Relaxed structures: Pnnm RuAs2(101) on Fmmm Rb2P3(011)

2 cells of RuAs2(101) on 1 of Rb2P3(011), with [11-1] along [01-1]; the film is strained by +2.3% and −0.5% in the plane and −0.3% along its normal. The learned potential PET-MAD placed the film on the substrate, for up to three pairs of terminations. DFT then relaxed up to 6 Å on each side of the interface, with the rest of the substrate held and the rest of the film rigid, and the same atoms of each slab alone.

The interface (72 As, 36 P, 24 Rb and 36 Ru atoms), relaxed in r2SCAN+rVV10:
168
Lattice="8.721 0 0 0 8.9601 0 0 0 60.48" pbc="T T F"
Rb 4.989 4.486 6.896
P 2.519 0 7.654
P 3.44 1.822 8.225
P 3.427 7.132 8.236
Rb 0.039 2.087 8.93
Rb 0.034 6.871 8.925
P 5.375 1.837 9.142
P 5.361 7.108 9.163
P 6.16 8.954 9.956
Rb 3.33 4.479 10.554
Rb 3.031 0.004 11.103
P 0.03 4.483 11.526
P 0.896 2.627 12.214
P 0.906 6.339 12.203
Rb 6.181 2.24 12.773
Rb 6.181 6.72 12.773
P 2.717 2.626 13.363
P 2.717 6.334 13.363
P 3.626 4.48 13.961
Rb 0.669 0 14.523
Rb 0.337 4.48 15.028
P 6.101 0 15.59
P 7.01 1.854 16.188
P 7.01 7.106 16.188
Rb 3.546 2.24 16.778
Rb 3.546 6.72 16.778
P 0.082 1.854 17.368
P 0.082 7.106 17.368
P 0.991 0 17.966
Rb 6.755 4.48 18.528
Rb 6.422 0 19.033
P 3.465 4.48 19.594
P 4.374 2.626 20.193
P 4.374 6.334 20.193
Rb 0.91 2.24 20.783
Rb 0.91 6.72 20.783
P 6.167 2.626 21.373
P 6.167 6.334 21.373
P 7.076 4.48 21.971
Rb 4.119 0 22.532
Rb 3.787 4.48 23.037
P 0.83 0 23.599
P 1.739 1.854 24.197
P 1.739 7.106 24.197
Rb 6.996 2.24 24.787
Rb 6.996 6.72 24.787
P 3.51 1.875 25.432
P 3.526 7.121 25.41
P 4.436 0.022 26.031
Rb 1.496 4.506 26.513
Rb 1.174 0.015 27.084
P 6.761 4.49 27.498
P 7.821 2.694 27.993
P 7.733 6.324 28.024
Rb 4.147 6.707 28.814
Rb 4.347 2.659 29.106
P 0.673 2.635 29.461
Rb 7.18 0.085 29.743
P 0.225 6.231 29.797
P 1.648 4.556 29.977
As 3.598 0.937 31.927
As 0.396 2.188 31.9
As 7.953 5.512 31.915
As 4.795 6.667 32.065
Ru 1.431 4.386 32.364
Ru 5.796 4.506 32.418
Ru 1.426 8.921 32.426
Ru 5.687 8.855 32.498
As 6.7 2.22 32.636
As 3.616 3.383 32.64
As 2.4 6.655 32.706
As 7.941 7.885 32.761
As 1.437 1.069 34.515
As 0.271 4.369 34.499
As 5.816 5.558 34.551
As 4.606 8.848 34.584
Ru 2.475 3.293 34.935
Ru 6.829 3.292 34.942
Ru 2.448 7.756 34.962
Ru 6.831 7.794 34.982
As 7.81 1.06 35.376
As 4.645 2.261 35.381
As 3.461 5.527 35.387
As 0.276 6.714 35.386
As 2.443 0.012 37.113
As 1.266 3.302 37.118
As 6.804 4.492 37.113
As 5.626 7.782 37.118
Ru 3.461 2.241 37.557
Ru 7.821 2.24 37.56
Ru 3.46 6.72 37.56
Ru 7.821 6.721 37.557
As 5.65 1.181 37.996
As 4.481 4.476 37.994
As 1.29 5.662 37.996
As 0.121 8.956 37.994
As 2.282 2.258 39.731
As 7.82 3.448 39.725
As 6.643 6.738 39.731
As 3.46 7.928 39.725
Ru 0.116 1.196 40.172
Ru 4.477 1.197 40.17
Ru 0.116 5.677 40.17
Ru 4.476 5.676 40.172
As 6.667 0.138 40.609
As 5.498 3.432 40.606
As 2.306 4.618 40.609
As 1.137 7.912 40.606
As 3.298 1.214 42.343
As 0.115 2.404 42.338
As 7.659 5.694 42.343
As 4.476 6.885 42.338
Ru 1.132 0.152 42.785
Ru 5.493 0.153 42.782
Ru 1.132 4.633 42.782
Ru 5.492 4.632 42.785
As 6.514 2.388 43.219
As 3.322 3.574 43.221
As 2.153 6.868 43.219
As 7.683 8.054 43.221
As 4.314 0.17 44.956
As 1.131 1.361 44.95
As 8.675 4.65 44.956
As 5.492 5.84 44.95
Ru 2.149 3.589 45.395
Ru 6.509 3.588 45.397
Ru 2.148 8.068 45.397
Ru 6.509 8.069 45.395
As 7.53 1.344 45.831
As 4.338 2.53 45.834
As 3.169 5.824 45.831
As 8.699 7.01 45.834
As 2.147 0.317 47.563
As 0.97 3.606 47.568
As 6.508 4.796 47.563
As 5.33 8.086 47.568
Ru 3.165 2.545 48.007
Ru 7.525 2.544 48.01
Ru 3.164 7.024 48.01
Ru 7.525 7.025 48.007
As 8.546 0.3 48.444
As 5.354 1.486 48.446
As 4.186 4.78 48.444
As 0.994 5.966 48.446
As 1.997 2.517 50.2
As 7.554 3.724 50.193
As 6.357 6.997 50.2
As 3.193 8.205 50.193
Ru 4.165 1.476 50.597
Ru 8.546 1.494 50.602
Ru 4.186 5.974 50.602
Ru 8.526 5.957 50.597
As 6.371 0.417 51.018
As 5.201 3.703 51.008
As 2.01 4.897 51.018
As 0.84 8.183 51.008
As 3.053 1.411 53.002
As 8.615 2.614 52.977
As 7.414 5.891 53.002
As 4.255 7.094 52.977
Ru 0.826 0.326 53.099
Ru 5.284 0.439 53.111
Ru 5.187 4.806 53.099
Ru 0.924 4.919 53.111
As 6.194 2.625 53.545
As 1.833 7.105 53.545
As 3.045 3.858 53.57
As 7.405 8.338 53.57

The strained slab of Pnnm RuAs2(101) alone (72 As and 36 Ru atoms), relaxed in r2SCAN+rVV10:
108
Lattice="8.721 0 0 0 8.9601 0 0 0 35.84" pbc="T T F"
As 3.571 0.991 7.149
As 7.931 5.471 7.149
As 0.43 2.237 7.167
As 4.79 6.717 7.167
Ru 1.431 0.042 7.589
Ru 1.337 4.404 7.57
Ru 5.792 4.522 7.589
Ru 5.698 8.884 7.571
As 6.725 2.23 7.78
As 3.574 3.431 7.791
As 2.365 6.71 7.78
As 7.934 7.911 7.791
As 1.42 1.13 9.687
As 0.241 4.409 9.673
As 5.781 5.61 9.687
As 4.602 8.889 9.673
Ru 2.457 3.349 10.095
Ru 6.804 3.323 10.086
Ru 2.443 7.803 10.086
Ru 6.817 7.829 10.095
As 7.793 1.1 10.517
As 4.625 2.297 10.516
As 3.432 5.58 10.517
As 0.264 6.777 10.516
As 2.431 0.053 12.251
As 1.254 3.342 12.256
As 6.792 4.533 12.251
As 5.614 7.822 12.256
Ru 3.449 2.281 12.695
Ru 7.809 2.281 12.698
Ru 3.448 6.761 12.698
Ru 7.809 6.761 12.695
As 0.109 0.036 13.132
As 5.638 1.222 13.134
As 4.469 4.516 13.132
As 1.278 5.702 13.134
As 2.27 2.299 14.869
As 7.808 3.489 14.863
As 6.63 6.779 14.869
As 3.448 7.969 14.863
Ru 0.104 1.237 15.31
Ru 4.465 1.237 15.308
Ru 0.104 5.717 15.308
Ru 4.464 5.717 15.31
As 6.654 0.178 15.747
As 5.486 3.472 15.744
As 2.294 4.658 15.747
As 1.125 7.952 15.744
As 3.286 1.254 17.481
As 0.103 2.445 17.476
As 7.647 5.734 17.481
As 4.464 6.925 17.476
Ru 1.12 0.193 17.923
Ru 5.481 0.193 17.92
Ru 1.12 4.673 17.92
Ru 5.481 4.673 17.923
As 6.502 2.428 18.357
As 3.31 3.614 18.359
As 2.141 6.908 18.357
As 7.671 8.094 18.359
As 4.302 0.21 20.094
As 1.119 1.401 20.088
As 8.663 4.691 20.094
As 5.48 5.881 20.088
Ru 2.137 3.629 20.533
Ru 6.497 3.629 20.535
Ru 2.136 8.109 20.535
Ru 6.497 8.109 20.533
As 7.518 1.384 20.969
As 4.326 2.57 20.972
As 3.157 5.864 20.969
As 8.687 7.05 20.972
As 2.135 0.357 22.701
As 0.958 3.647 22.706
As 6.496 4.837 22.701
As 5.318 8.127 22.706
Ru 3.153 2.585 23.145
Ru 7.513 2.585 23.148
Ru 3.152 7.065 23.148
Ru 7.513 7.065 23.145
As 8.534 0.34 23.582
As 5.342 1.526 23.584
As 4.173 4.82 23.582
As 0.982 6.006 23.584
As 1.985 2.557 25.338
As 7.542 3.765 25.331
As 6.345 7.037 25.338
As 3.181 8.245 25.331
Ru 4.153 1.517 25.736
Ru 8.534 1.535 25.74
Ru 4.174 6.015 25.74
Ru 8.514 5.997 25.736
As 5.189 3.743 26.146
As 0.828 8.223 26.146
As 6.359 0.458 26.156
As 1.998 4.938 26.156
As 3.041 1.451 28.14
As 8.603 2.654 28.115
As 7.402 5.931 28.14
As 4.243 7.134 28.115
Ru 0.814 0.366 28.237
Ru 5.272 0.48 28.249
Ru 5.175 4.846 28.237
Ru 0.912 4.96 28.249
As 6.182 2.666 28.684
As 3.033 3.899 28.708
As 1.821 7.146 28.684
As 7.393 8.379 28.708

The interface (72 As, 36 P, 24 Rb and 36 Ru atoms), relaxed in r2SCAN+rVV10:
168
Lattice="8.721 0 0 0 8.9601 0 0 0 60.48" pbc="T T F"
Rb 5.446 8.947 6.534
P 2.413 0.004 7.838
P 3.371 1.865 8.291
P 3.359 7.099 8.299
Rb 8.702 2.193 9.027
Rb 8.702 6.768 9.022
P 5.281 1.862 9.286
P 5.274 7.088 9.291
P 6.137 8.954 9.966
Rb 3.339 4.481 10.546
Rb 2.999 0.003 11.195
P 0.017 4.484 11.654
P 0.899 2.628 12.301
P 0.909 6.337 12.29
Rb 6.181 2.24 12.854
Rb 6.181 6.72 12.854
P 2.717 2.626 13.444
P 2.717 6.334 13.444
P 3.626 4.48 14.042
Rb 0.669 0 14.604
Rb 0.337 4.48 15.109
P 6.101 0 15.671
P 7.01 1.854 16.269
P 7.01 7.106 16.269
Rb 3.546 2.24 16.859
Rb 3.546 6.72 16.859
P 0.082 1.854 17.449
P 0.082 7.106 17.449
P 0.991 0 18.047
Rb 6.755 4.48 18.609
Rb 6.422 0 19.114
P 3.465 4.48 19.675
P 4.374 2.626 20.274
P 4.374 6.334 20.274
Rb 0.91 2.24 20.864
Rb 0.91 6.72 20.864
P 6.167 2.626 21.454
P 6.167 6.334 21.454
P 7.076 4.48 22.052
Rb 4.119 0 22.613
Rb 3.787 4.48 23.118
P 0.83 0 23.68
P 1.739 1.854 24.278
P 1.739 7.106 24.278
Rb 6.996 2.24 24.868
Rb 6.996 6.72 24.868
P 3.516 1.856 25.503
P 3.512 7.108 25.517
P 4.419 0.002 26.146
Rb 1.724 4.515 26.781
Rb 1.12 8.939 27.168
P 7.131 4.554 27.347
P 7.82 2.634 27.985
P 7.954 6.391 28.189
Rb 4.208 2.37 28.926
Rb 4.582 7.412 29.52
P 0.457 2.427 29.607
P 0.726 6.251 29.782
P 1.497 4.21 30.345
Rb 6.786 4.494 30.407
As 3.557 5.437 32.255
As 0.315 6.608 32.265
As 7.839 0.951 32.383
As 4.672 2.128 32.45
Ru 1.356 4.375 32.755
Ru 1.27 8.823 32.793
Ru 5.714 8.958 32.84
Ru 5.577 4.345 32.964
As 2.269 2.123 33.063
As 6.603 6.66 33.061
As 3.507 7.833 33.09
As 7.86 3.358 33.156
As 1.362 5.522 34.889
As 0.183 8.808 34.906
As 5.727 1.06 34.974
As 4.509 4.341 35.011
Ru 2.388 7.738 35.332
Ru 6.742 7.732 35.339
Ru 2.365 3.253 35.361
Ru 6.762 3.273 35.383
As 3.374 1.024 35.787
As 0.2 2.216 35.791
As 7.757 5.511 35.777
As 4.563 6.717 35.804
As 5.543 3.275 37.522
As 2.36 4.466 37.517
As 1.182 7.755 37.522
As 6.72 8.946 37.517
Ru 3.377 2.213 37.964
Ru 7.738 2.214 37.961
Ru 3.377 6.694 37.961
Ru 7.737 6.694 37.964
As 1.206 1.155 38.4
As 0.037 4.449 38.398
As 5.567 5.635 38.4
As 4.398 8.929 38.398
As 6.559 2.231 40.135
As 3.376 3.422 40.129
As 2.198 6.711 40.135
As 7.736 7.902 40.129
Ru 0.033 1.17 40.574
Ru 4.393 1.169 40.576
Ru 0.032 5.649 40.576
Ru 4.393 5.65 40.574
As 2.222 0.111 41.013
As 1.054 3.405 41.01
As 6.583 4.591 41.013
As 5.414 7.885 41.01
As 7.575 1.187 42.747
As 4.392 2.378 42.742
As 3.215 5.667 42.747
As 0.032 6.858 42.742
Ru 1.049 0.126 43.186
Ru 5.409 0.126 43.189
Ru 1.048 4.606 43.189
Ru 5.409 4.606 43.186
As 2.07 2.361 43.622
As 7.599 3.547 43.625
As 6.43 6.841 43.622
As 3.239 8.027 43.625
As 8.591 0.143 45.36
As 5.408 1.334 45.354
As 4.231 4.623 45.36
As 1.048 5.814 45.354
Ru 2.064 3.562 45.801
Ru 6.425 3.562 45.799
Ru 2.065 8.042 45.799
Ru 6.425 8.042 45.801
As 3.086 1.317 46.235
As 8.615 2.503 46.238
As 7.446 5.797 46.235
As 4.255 6.983 46.238
As 6.424 0.29 47.966
As 5.247 3.579 47.972
As 2.064 4.77 47.966
As 0.886 8.059 47.972
Ru 3.081 2.518 48.414
Ru 7.442 2.518 48.411
Ru 3.081 6.998 48.411
Ru 7.441 6.998 48.414
As 4.102 0.273 48.847
As 8.462 4.753 48.847
As 0.91 1.459 48.85
As 5.271 5.939 48.85
As 6.274 2.49 50.604
As 3.11 3.698 50.597
As 1.913 6.97 50.604
As 7.47 8.178 50.597
Ru 8.442 1.45 51.001
Ru 4.102 1.467 51.006
Ru 4.082 5.93 51.001
Ru 8.463 5.947 51.006
As 1.927 0.391 51.422
As 0.757 3.676 51.412
As 6.287 4.871 51.422
As 5.117 8.156 51.412
As 7.33 1.384 53.405
As 4.171 2.587 53.38
As 2.97 5.864 53.405
As 8.532 7.067 53.38
Ru 5.103 0.299 53.503
Ru 0.84 0.412 53.515
Ru 0.743 4.779 53.503
Ru 5.2 4.893 53.515
As 1.75 2.599 53.949
As 6.11 7.079 53.949
As 7.321 3.831 53.974
As 2.961 8.311 53.974
